Relaxed crystal structures

LuPt3 (Pm-3m), relaxed in r2SCAN:
{"group": "Pm-3m", "cell": {"a": 4.052}, "sites": [["Pt", "3c", 0, 0.5, 0.5], ["Lu", "1a", 0, 0, 0]]}
